Relaxed structures from a DFT study of interstitial Fe at the Lomer edge dislocation in Si (Fd-3m)

They can include metastable forms and reference structures, such as a clean host or a free molecule. Learned potentials proposed many of the starting structures, and made any amorphous part.

The defect in the dipole's cell (FeSi560, net moment 2 μB), relaxed in r2SCAN:
561
Lattice="19.118 -19.3038 -1.9265 19.1181 19.3038 1.9234 0 0 15.3992" pbc="T T T"
Si 19.194 -17.249 -0.001
Si 21.213 -15.866 -0.002
Si 17.385 -15.842 -0.002
Si 15.892 -11.68 -0.001
Si 19.627 -11.739 -0.002
Si 23.468 -11.732 -0.002
Si 12.126 -11.551 0.009
Si 25.448 -10.368 -0.002
Si 14.051 -10.29 0.002
Si 17.782 -10.319 -0.002
Si 21.55 -10.345 -0.002
Si 8.273 -6.472 0
Si 12.114 -6.471 -0.001
Si 15.825 -6.31 -0.002
Si 19.53 -6.194 -0.002
Si 23.396 -6.165 -0.002
Si 27.35 -6.033 -0.002
Si 31.274 -6.034 -0.002
Si 10.193 -5.237 -0.001
Si 6.49 -5.022 -0.001
Si 13.897 -5.023 -0.001
Si 17.577 -4.815 -0.002
Si 21.394 -4.806 -0.002
Si 25.288 -4.738 -0.002
Si 33.336 -4.74 -0.002
Si 29.312 -4.57 -0.002
Si 9.003 -1.243 -0.001
Si 11.385 -1.244 -0.001
Si 5.409 -0.765 0
Si 14.977 -0.764 -0.002
Si 1.538 -0.709 0
Si 18.85 -0.709 -0.001
Si 22.725 -0.665 -0.001
Si 35.9 -0.665 -0.003
Si 26.662 -0.524 -0.002
Si 31.961 -0.544 -0.002
Si 18.848 -18.593 1.924
Si 17.577 -14.486 1.923
Si 21.393 -14.496 1.923
Si 19.529 -13.107 1.923
Si 23.394 -13.135 1.923
Si 15.823 -12.992 1.924
Si 10.193 -9.011 1.923
Si 14.05 -9.006 1.926
Si 17.782 -8.983 1.923
Si 21.551 -8.954 1.923
Si 25.449 -8.933 1.923
Si 29.312 -8.926 1.923
Si 8.262 -7.746 1.925
Si 12.125 -7.746 1.923
Si 15.894 -7.621 1.924
Si 19.627 -7.561 1.923
Si 23.469 -7.568 1.922
Si 27.375 -7.482 1.922
Si 10.193 -3.991 1.924
Si 6.583 -3.721 1.924
Si 13.805 -3.721 1.923
Si 17.388 -3.459 1.923
Si 21.215 -3.435 1.923
Si 25.164 -3.338 1.921
Si 33.462 -3.341 1.922
Si 29.312 -3.107 1.922
Si 8.505 -2.476 1.924
Si 11.882 -2.478 1.924
Si 4.986 -2.098 1.925
Si 15.401 -2.098 1.923
Si 19.198 -2.053 1.923
Si 23.056 -2.019 1.923
Si 35.567 -2.019 1.922
Si 27.058 -1.887 1.917
Si 31.566 -1.894 1.922
Si 7.938 1.896 1.924
Si 12.45 1.895 1.924
Si 3.936 2.022 1.925
Si 16.453 2.022 1.924
Si 20.313 2.055 1.924
Si 24.118 2.099 1.923
Si 34.514 2.101 1.922
Si 30.988 2.482 1.921
Si 10.193 3.111 1.924
Si 6.042 3.343 1.924
Si 14.345 3.343 1.924
Si 18.294 3.437 1.924
Si 22.126 3.459 1.927
Si 25.704 3.732 1.925
Si 32.914 3.722 1.927
Si 29.309 4.007 1.923
Si 8.257 7.484 1.924
Si 12.13 7.484 1.924
Si 16.037 7.571 1.924
Si 19.879 7.563 1.924
Si 23.61 7.632 1.934
Si 27.382 7.739 1.925
Si 10.194 8.928 1.924
Si 14.057 8.935 1.924
Si 17.955 8.957 1.924
Si 21.719 8.99 1.926
Si 25.461 9.008 1.923
Si 29.308 9.011 1.922
Si 23.68 12.995 1.923
Si 16.11 13.137 1.924
Si 19.975 13.11 1.924
Si 18.111 14.498 1.924
Si 21.927 14.488 1.923
Si 27.622 2.453 1.957
Si 19.198 -17.249 3.848
Si 21.215 -15.866 3.848
Si 17.389 -15.842 3.848
Si 15.892 -11.68 3.849
Si 19.627 -11.74 3.848
Si 23.468 -11.732 3.847
Si 12.123 -11.558 3.848
Si 25.448 -10.368 3.847
Si 14.047 -10.294 3.848
Si 17.782 -10.319 3.848
Si 21.55 -10.345 3.847
Si 8.273 -6.471 3.849
Si 12.114 -6.471 3.848
Si 15.825 -6.309 3.849
Si 19.53 -6.194 3.848
Si 23.397 -6.164 3.847
Si 27.35 -6.033 3.847
Si 31.274 -6.034 3.847
Si 10.193 -5.237 3.849
Si 6.49 -5.021 3.849
Si 13.897 -5.022 3.848
Si 17.577 -4.815 3.848
Si 21.394 -4.805 3.848
Si 25.289 -4.737 3.846
Si 33.336 -4.739 3.847
Si 29.312 -4.569 3.847
Si 9.003 -1.243 3.849
Si 11.385 -1.244 3.849
Si 5.41 -0.765 3.85
Si 14.976 -0.765 3.848
Si 1.539 -0.709 3.849
Si 18.849 -0.709 3.848
Si 22.722 -0.668 3.848
Si 35.903 -0.667 3.847
Si 26.66 -0.548 3.848
Si 31.964 -0.546 3.848
Si 7.545 0.545 3.849
Si 12.842 0.545 3.849
Si 3.603 0.668 3.85
Si 16.784 0.668 3.849
Si 20.658 0.711 3.849
Si 24.53 0.765 3.848
Si 34.097 0.767 3.848
Si 30.511 1.244 3.849
Si 10.194 4.572 3.849
Si 6.168 4.741 3.849
Si 14.219 4.74 3.849
Si 18.113 4.808 3.849
Si 21.93 4.817 3.849
Si 25.616 5.029 3.847
Si 33.013 5.025 3.849
Si 29.297 5.241 3.85
Si 8.231 6.036 3.849
Si 12.156 6.036 3.849
Si 16.11 6.168 3.849
Si 19.977 6.196 3.849
Si 31.225 6.467 3.849
Si 17.955 10.348 3.849
Si 25.457 10.294 3.847
Si 14.057 10.371 3.849
Si 16.037 11.735 3.849
Si 19.876 11.744 3.849
Si 23.613 11.682 3.847
Si 12.13 11.822 3.849
Si 22.117 15.844 3.848
Si 18.29 15.869 3.848
Si 20.307 17.251 3.848
Si 10.195 -10.288 3.85
Si 28.133 1.228 3.872
Si 23.683 6.309 3.851
Si 27.388 6.484 3.857
Si 21.721 10.324 3.85
Si 18.848 -18.592 5.773
Si 17.578 -14.485 5.773
Si 21.394 -14.496 5.773
Si 19.53 -13.107 5.773
Si 23.395 -13.135 5.772
Si 15.825 -12.992 5.774
Si 10.195 -9.008 5.774
Si 14.047 -9.011 5.773
Si 17.782 -8.983 5.773
Si 21.551 -8.954 5.772
Si 25.449 -8.933 5.772
Si 29.312 -8.926 5.772
Si 8.261 -7.745 5.774
Si 12.126 -7.744 5.774
Si 15.892 -7.624 5.773
Si 19.626 -7.561 5.773
Si 23.469 -7.568 5.772
Si 27.375 -7.482 5.772
Si 10.193 -3.991 5.774
Si 6.583 -3.721 5.774
Si 13.804 -3.722 5.774
Si 17.388 -3.459 5.773
Si 21.215 -3.435 5.773
Si 25.161 -3.342 5.773
Si 33.462 -3.342 5.773
Si 29.313 -3.11 5.773
Si 8.505 -2.476 5.774
Si 11.882 -2.477 5.774
Si 4.986 -2.098 5.775
Si 15.401 -2.098 5.773
Si 19.197 -2.052 5.773
Si 23.055 -2.019 5.773
Si 35.568 -2.019 5.772
Si 27.057 -1.896 5.774
Si 31.567 -1.894 5.773
Si 7.938 1.896 5.774
Si 12.449 1.895 5.774
Si 3.937 2.022 5.774
Si 16.451 2.022 5.774
Si 20.308 2.055 5.773
Si 24.105 2.1 5.772
Si 34.52 2.101 5.772
Si 27.622 2.48 5.78
Si 31 2.481 5.773
Si 10.193 3.111 5.774
Si 6.043 3.343 5.774
Si 14.344 3.342 5.774
Si 18.291 3.437 5.774
Si 22.118 3.461 5.774
Si 25.7 3.726 5.771
Si 32.924 3.724 5.773
Si 29.31 3.995 5.773
Si 8.257 7.484 5.774
Si 12.13 7.484 5.774
Si 16.037 7.57 5.774
Si 19.879 7.563 5.774
Si 23.613 7.624 5.773
Si 27.379 7.755 5.779
Si 10.194 8.928 5.774
Si 14.057 8.935 5.774
Si 17.955 8.957 5.774
Si 21.723 8.985 5.773
Si 25.454 9.014 5.775
Si 23.68 12.995 5.772
Si 16.11 13.137 5.774
Si 19.974 13.11 5.774
Si 18.11 14.499 5.774
Si 21.927 14.488 5.773
Si 19.198 -17.249 7.698
Si 21.215 -15.866 7.698
Si 17.389 -15.841 7.698
Si 15.892 -11.679 7.698
Si 19.627 -11.739 7.698
Si 23.468 -11.732 7.697
Si 12.123 -11.558 7.699
Si 25.448 -10.368 7.697
Si 10.195 -10.288 7.698
Si 14.047 -10.294 7.699
Si 17.782 -10.319 7.698
Si 21.551 -10.345 7.697
Si 8.273 -6.471 7.699
Si 12.114 -6.471 7.699
Si 15.825 -6.309 7.697
Si 19.529 -6.194 7.698
Si 23.396 -6.166 7.697
Si 27.35 -6.034 7.697
Si 31.274 -6.035 7.697
Si 10.193 -5.237 7.699
Si 6.49 -5.022 7.699
Si 13.897 -5.022 7.699
Si 17.577 -4.815 7.697
Si 21.394 -4.806 7.698
Si 25.288 -4.74 7.697
Si 33.336 -4.74 7.697
Si 29.312 -4.571 7.697
Si 9.003 -1.244 7.699
Si 11.385 -1.244 7.699
Si 5.41 -0.765 7.7
Si 14.976 -0.765 7.698
Si 1.539 -0.709 7.699
Si 18.848 -0.709 7.698
Si 22.722 -0.665 7.698
Si 35.903 -0.666 7.697
Si 26.662 -0.545 7.697
Si 31.962 -0.542 7.697
Si 7.545 0.545 7.699
Si 12.841 0.545 7.699
Si 3.603 0.668 7.699
Si 16.784 0.668 7.698
Si 20.657 0.712 7.698
Si 24.529 0.769 7.698
Si 34.096 0.768 7.697
Si 28.123 1.24 7.697
Si 30.504 1.246 7.697
Si 10.193 4.572 7.699
Si 6.169 4.741 7.699
Si 14.218 4.74 7.699
Si 18.112 4.808 7.699
Si 21.929 4.817 7.698
Si 25.608 5.024 7.698
Si 33.016 5.025 7.697
Si 29.312 5.24 7.697
Si 8.231 6.036 7.699
Si 12.156 6.036 7.699
Si 16.11 6.168 7.699
Si 19.976 6.196 7.699
Si 23.68 6.312 7.698
Si 27.391 6.473 7.698
Si 31.232 6.474 7.697
Si 17.955 10.348 7.699
Si 21.723 10.321 7.698
Si 25.454 10.298 7.698
Si 14.057 10.37 7.699
Si 16.037 11.735 7.699
Si 19.878 11.742 7.698
Si 23.611 11.684 7.698
Si 12.13 11.822 7.699
Si 22.117 15.844 7.698
Si 18.29 15.869 7.699
Si 20.308 17.251 7.698
Si 18.848 -18.592 9.623
Si 17.577 -14.485 9.623
Si 21.393 -14.496 9.623
Si 19.529 -13.107 9.622
Si 23.395 -13.135 9.622
Si 15.823 -12.992 9.623
Si 10.193 -9.011 9.625
Si 14.051 -9.006 9.622
Si 17.783 -8.983 9.623
Si 21.551 -8.954 9.623
Si 25.449 -8.933 9.622
Si 29.312 -8.926 9.622
Si 8.262 -7.746 9.624
Si 12.125 -7.746 9.624
Si 15.894 -7.62 9.623
Si 19.627 -7.561 9.623
Si 23.469 -7.568 9.623
Si 27.375 -7.482 9.623
Si 10.193 -3.992 9.624
Si 6.583 -3.721 9.624
Si 13.804 -3.722 9.624
Si 17.388 -3.459 9.623
Si 21.215 -3.435 9.622
Si 25.161 -3.341 9.622
Si 33.462 -3.341 9.622
Si 29.313 -3.11 9.622
Si 8.505 -2.477 9.624
Si 11.882 -2.478 9.624
Si 4.986 -2.098 9.625
Si 15.401 -2.098 9.623
Si 19.197 -2.053 9.623
Si 23.055 -2.019 9.622
Si 35.568 -2.019 9.621
Si 27.057 -1.896 9.621
Si 31.567 -1.894 9.621
Si 7.938 1.896 9.624
Si 12.449 1.895 9.624
Si 3.937 2.022 9.624
Si 16.451 2.022 9.623
Si 20.309 2.055 9.623
Si 24.105 2.101 9.625
Si 34.52 2.101 9.621
Si 27.622 2.48 9.615
Si 31.001 2.481 9.621
Si 10.193 3.111 9.624
Si 6.043 3.343 9.624
Si 14.344 3.342 9.624
Si 18.291 3.438 9.624
Si 22.118 3.461 9.623
Si 25.701 3.725 9.625
Si 32.923 3.724 9.621
Si 29.309 3.994 9.621
Si 8.257 7.484 9.624
Si 12.13 7.484 9.624
Si 16.037 7.57 9.624
Si 19.879 7.563 9.623
Si 23.612 7.624 9.623
Si 27.379 7.755 9.616
Si 10.194 8.928 9.624
Si 14.057 8.935 9.624
Si 17.955 8.957 9.624
Si 21.723 8.986 9.623
Si 25.454 9.014 9.622
Si 23.68 12.995 9.624
Si 16.11 13.137 9.624
Si 19.975 13.11 9.623
Si 18.111 14.499 9.623
Si 21.927 14.488 9.624
Si 19.194 -17.248 11.548
Si 21.213 -15.866 11.547
Si 17.385 -15.841 11.547
Si 15.892 -11.68 11.548
Si 19.627 -11.739 11.547
Si 23.468 -11.732 11.547
Si 12.126 -11.552 11.539
Si 25.448 -10.368 11.547
Si 14.05 -10.29 11.545
Si 17.782 -10.319 11.548
Si 21.55 -10.345 11.547
Si 8.273 -6.471 11.549
Si 12.114 -6.471 11.549
Si 15.825 -6.309 11.548
Si 19.53 -6.193 11.548
Si 23.397 -6.164 11.548
Si 27.35 -6.033 11.548
Si 31.274 -6.034 11.548
Si 10.193 -5.237 11.549
Si 6.49 -5.022 11.549
Si 13.897 -5.023 11.549
Si 17.577 -4.815 11.548
Si 21.394 -4.805 11.548
Si 25.289 -4.737 11.549
Si 33.336 -4.739 11.547
Si 29.312 -4.569 11.548
Si 9.003 -1.243 11.549
Si 11.385 -1.244 11.549
Si 5.41 -0.765 11.549
Si 14.977 -0.764 11.548
Si 1.539 -0.709 11.549
Si 18.849 -0.709 11.548
Si 22.722 -0.667 11.548
Si 35.903 -0.667 11.546
Si 26.66 -0.548 11.547
Si 31.964 -0.546 11.547
Si 7.545 0.545 11.549
Si 12.842 0.545 11.549
Si 3.603 0.668 11.549
Si 16.784 0.668 11.548
Si 20.658 0.711 11.547
Si 24.53 0.765 11.548
Si 34.097 0.767 11.546
Si 28.133 1.228 11.523
Si 30.511 1.245 11.546
Si 10.193 4.572 11.549
Si 6.168 4.741 11.549
Si 14.219 4.74 11.549
Si 18.113 4.808 11.549
Si 21.93 4.817 11.548
Si 25.616 5.03 11.548
Si 33.013 5.025 11.546
Si 29.297 5.24 11.545
Si 8.231 6.036 11.549
Si 12.156 6.036 11.549
Si 16.11 6.168 11.549
Si 19.977 6.196 11.548
Si 23.682 6.309 11.545
Si 27.388 6.484 11.538
Si 31.225 6.467 11.545
Si 17.955 10.348 11.549
Si 21.721 10.324 11.546
Si 25.457 10.294 11.549
Si 14.057 10.371 11.549
Si 16.037 11.735 11.549
Si 19.876 11.744 11.548
Si 23.613 11.682 11.549
Si 12.13 11.822 11.549
Si 22.117 15.844 11.549
Si 18.291 15.869 11.548
Si 20.308 17.251 11.548
Si 27.622 2.454 13.438
Si 18.846 -18.592 13.473
Si 17.581 -14.486 13.473
Si 21.395 -14.496 13.472
Si 19.532 -13.107 13.472
Si 23.395 -13.135 13.472
Si 15.829 -12.993 13.473
Si 10.193 -9.013 13.474
Si 14.048 -9.009 13.473
Si 17.782 -8.983 13.473
Si 21.551 -8.954 13.472
Si 25.449 -8.933 13.472
Si 29.312 -8.926 13.472
Si 8.262 -7.747 13.474
Si 12.124 -7.747 13.473
Si 15.892 -7.623 13.473
Si 19.626 -7.561 13.472
Si 23.469 -7.568 13.472
Si 27.375 -7.482 13.472
Si 10.193 -3.992 13.474
Si 6.583 -3.721 13.474
Si 13.805 -3.721 13.473
Si 17.389 -3.459 13.473
Si 21.216 -3.435 13.473
Si 25.164 -3.338 13.474
Si 33.461 -3.341 13.472
Si 29.311 -3.108 13.473
Si 8.505 -2.476 13.474
Si 11.882 -2.478 13.474
Si 4.985 -2.098 13.474
Si 15.401 -2.098 13.473
Si 19.198 -2.052 13.473
Si 23.056 -2.019 13.473
Si 35.567 -2.019 13.472
Si 27.058 -1.887 13.478
Si 31.566 -1.894 13.472
Si 7.938 1.896 13.474
Si 12.449 1.895 13.474
Si 3.936 2.022 13.474
Si 16.453 2.022 13.473
Si 20.313 2.055 13.473
Si 24.117 2.098 13.474
Si 34.515 2.101 13.471
Si 30.988 2.481 13.475
Si 10.193 3.111 13.474
Si 6.042 3.343 13.473
Si 14.345 3.343 13.474
Si 18.294 3.437 13.473
Si 22.125 3.459 13.471
Si 25.703 3.732 13.471
Si 32.914 3.722 13.468
Si 29.31 4.008 13.473
Si 8.257 7.484 13.474
Si 12.13 7.484 13.474
Si 16.037 7.571 13.473
Si 19.879 7.563 13.473
Si 23.61 7.632 13.462
Si 27.382 7.738 13.471
Si 10.194 8.927 13.474
Si 14.057 8.935 13.474
Si 17.955 8.957 13.474
Si 21.719 8.99 13.471
Si 25.461 9.008 13.474
Si 29.308 9.011 13.473
Si 23.68 12.995 13.473
Si 16.11 13.138 13.474
Si 19.975 13.11 13.473
Si 18.111 14.499 13.473
Si 21.927 14.488 13.473
Si 7.544 0.545 15.399
Si 12.842 0.545 15.398
Si 3.602 0.668 15.399
Si 16.785 0.668 15.398
Si 20.66 0.711 15.398
Si 24.532 0.77 15.398
Si 34.093 0.768 15.396
Si 30.51 1.249 15.398
Si 28.141 1.251 15.398
Fe 27.513 3.826 15.396
Si 10.193 4.572 15.399
Si 6.169 4.741 15.398
Si 14.218 4.74 15.399
Si 18.109 4.807 15.398
Si 21.919 4.809 15.398
Si 33.025 5.015 15.397
Si 25.548 5.056 15.398
Si 29.351 5.278 15.398
Si 8.231 6.036 15.399
Si 12.155 6.035 15.399
Si 16.108 6.168 15.399
Si 19.972 6.196 15.398
Si 23.64 6.337 15.397
Si 27.387 6.471 15.398
Si 31.269 6.494 15.397
Si 17.955 10.348 15.399
Si 21.723 10.323 15.398
Si 25.457 10.293 15.398
Si 14.057 10.371 15.399
Si 16.037 11.735 15.399
Si 19.877 11.743 15.398
Si 23.613 11.681 15.398
Si 12.13 11.822 15.399
Si 22.116 15.844 15.398
Si 18.29 15.869 15.398
Si 20.307 17.251 15.398
